Relaxed surfaces of V3GaC2 (P63/mmc)

Miller indices refer to the conventional cell with roughly a = 3.0 Å, c = 17.5 Å. A slab's termination, or an adsorbate's site, needn't be the most stable one. Unless it was free, the lattice is the bulk crystal's, which may come from another functional.

A (0001) slab (4 C, 2 Ga and 6 V atoms), relaxed in RPBE with the first 6 atoms held:
12
Lattice="2.9504 0 0 -1.4752 2.5551 0 0 0 30.2478" pbc="T T F"
Ga 0 0 5.973
V 1.475 0.852 8.182
C 0 1.703 9.244
V 0 0 10.491
C 1.475 0.852 11.733
V 0 1.703 12.796
Ga 0 0 14.952
V 0 1.703 17.106
C 1.475 0.852 18.165
V 0 0 19.39
C 0 1.703 20.674
V 1.475 0.852 21.649

A (0001) slab with CO added as an adsorbate (29 C, 14 Ga, 1 O and 42 V atoms), relaxed in RPBE with the first 42 atoms held:
86
Lattice="-1.4752 7.6653 0 -7.3759 2.5551 0 0 0 30.2478" pbc="T T F"
Ga 0 0 5.973
Ga -4.426 2.555 5.973
Ga -1.475 2.555 5.973
Ga -5.901 5.11 5.973
Ga -2.95 5.11 5.973
Ga -7.376 7.665 5.973
Ga -4.426 7.665 5.973
V -1.475 0.852 8.182
V -5.901 3.407 8.182
V -2.95 3.407 8.182
V -7.376 5.962 8.182
V -4.426 5.962 8.182
V -1.475 5.962 8.182
V -5.901 8.517 8.182
C -2.95 1.703 9.244
C -7.376 4.259 9.244
C -4.426 4.259 9.244
C -1.475 4.259 9.244
C -5.901 6.814 9.244
C -2.95 6.814 9.244
C -7.376 9.369 9.244
V 0 0 10.491
V -4.426 2.555 10.491
V -1.475 2.555 10.491
V -5.901 5.11 10.491
V -2.95 5.11 10.491
V -7.376 7.665 10.491
V -4.426 7.665 10.491
C -1.475 0.852 11.733
C -5.901 3.407 11.733
C -2.95 3.407 11.733
C -7.376 5.962 11.733
C -4.426 5.962 11.733
C -1.475 5.962 11.733
C -5.901 8.517 11.733
V -2.95 1.703 12.796
V -7.376 4.259 12.796
V -4.426 4.259 12.796
V -1.475 4.259 12.796
V -5.901 6.814 12.796
V -2.95 6.814 12.796
V -7.376 9.369 12.796
Ga -7.374 2.558 14.953
Ga -4.425 2.561 14.952
Ga -1.476 2.556 14.951
Ga -5.9 5.115 14.953
Ga -2.949 5.112 14.951
Ga -7.374 7.668 14.953
Ga -4.427 7.668 14.952
V -2.952 1.71 17.106
V -7.374 4.269 17.107
V -4.425 4.264 17.108
V -1.476 4.263 17.104
V -5.898 6.819 17.106
V -2.955 6.819 17.102
V -7.372 9.373 17.108
C -1.478 0.86 18.166
C -5.897 3.414 18.171
C -2.95 3.418 18.169
C -7.376 5.962 18.167
C -4.421 5.971 18.168
C -1.476 5.964 18.163
C -5.899 8.525 18.169
V -0.005 0.004 19.373
V -4.414 2.574 19.399
V -1.479 2.561 19.4
V -5.891 5.118 19.399
V -2.941 5.12 19.402
V -7.382 7.667 19.395
V -4.416 7.673 19.405
C -7.384 4.269 20.635
C -7.379 9.369 20.63
C -2.952 1.715 20.695
C -4.414 4.268 20.699
C -1.477 4.261 20.696
C -5.901 6.82 20.672
C -2.952 6.819 20.663
V -1.419 0.821 21.708
V -6.006 3.355 21.722
V -2.949 3.41 21.671
V -7.377 5.984 21.66
V -4.438 5.96 21.658
V -1.472 6.034 21.71
V -5.897 8.523 21.65
C -7.168 2.678 23.071
O -2.273 7.202 23.575

A (0001) slab with CO added as an adsorbate (29 C, 14 Ga, 1 O and 42 V atoms), relaxed in RPBE with the first 42 atoms held:
86
Lattice="-1.4752 7.6653 0 -7.3759 2.5551 0 0 0 30.2478" pbc="T T F"
Ga 0 0 5.973
Ga -4.426 2.555 5.973
Ga -1.475 2.555 5.973
Ga -5.901 5.11 5.973
Ga -2.95 5.11 5.973
Ga -7.376 7.665 5.973
Ga -4.426 7.665 5.973
V -1.475 0.852 8.182
V -5.901 3.407 8.182
V -2.95 3.407 8.182
V -7.376 5.962 8.182
V -4.426 5.962 8.182
V -1.475 5.962 8.182
V -5.901 8.517 8.182
C -2.95 1.703 9.244
C -7.376 4.259 9.244
C -4.426 4.259 9.244
C -1.475 4.259 9.244
C -5.901 6.814 9.244
C -2.95 6.814 9.244
C -7.376 9.369 9.244
V 0 0 10.491
V -4.426 2.555 10.491
V -1.475 2.555 10.491
V -5.901 5.11 10.491
V -2.95 5.11 10.491
V -7.376 7.665 10.491
V -4.426 7.665 10.491
C -1.475 0.852 11.733
C -5.901 3.407 11.733
C -2.95 3.407 11.733
C -7.376 5.962 11.733
C -4.426 5.962 11.733
C -1.475 5.962 11.733
C -5.901 8.517 11.733
V -2.95 1.703 12.796
V -7.376 4.259 12.796
V -4.426 4.259 12.796
V -1.475 4.259 12.796
V -5.901 6.814 12.796
V -2.95 6.814 12.796
V -7.376 9.369 12.796
Ga -4.426 2.555 14.952
Ga -1.476 2.556 14.951
Ga -5.899 5.111 14.951
Ga -2.95 5.111 14.952
Ga -7.375 7.665 14.952
Ga -4.424 7.666 14.952
Ga -1.475 7.664 14.951
V -2.949 1.705 17.105
V -7.374 4.259 17.098
V -4.424 4.258 17.103
V -1.473 4.26 17.103
V -5.899 6.814 17.106
V -2.95 6.815 17.103
V -7.375 9.369 17.106
C -1.474 0.855 18.163
C -5.902 3.406 18.163
C -2.947 3.409 18.165
C -7.372 5.961 18.163
C -4.423 5.961 18.165
C -1.476 5.963 18.165
C -5.899 8.518 18.166
V -0.001 0.003 19.389
V -4.423 2.56 19.393
V -1.471 2.557 19.388
V -5.9 5.108 19.388
V -2.949 5.111 19.393
V -7.378 7.664 19.393
V -4.421 7.663 19.393
C -2.938 1.711 20.66
C -7.374 4.259 20.675
C -4.424 4.255 20.679
C -1.47 4.261 20.679
C -5.898 6.802 20.661
C -2.952 6.816 20.678
C -7.385 9.375 20.659
V -1.475 0.856 21.656
V -5.901 3.404 21.656
V -2.948 3.403 21.654
V -7.37 5.962 21.656
V -4.427 5.964 21.654
V -1.47 5.965 21.654
V -5.899 8.519 21.669
C -5.891 8.535 23.635
O -5.884 8.545 24.805
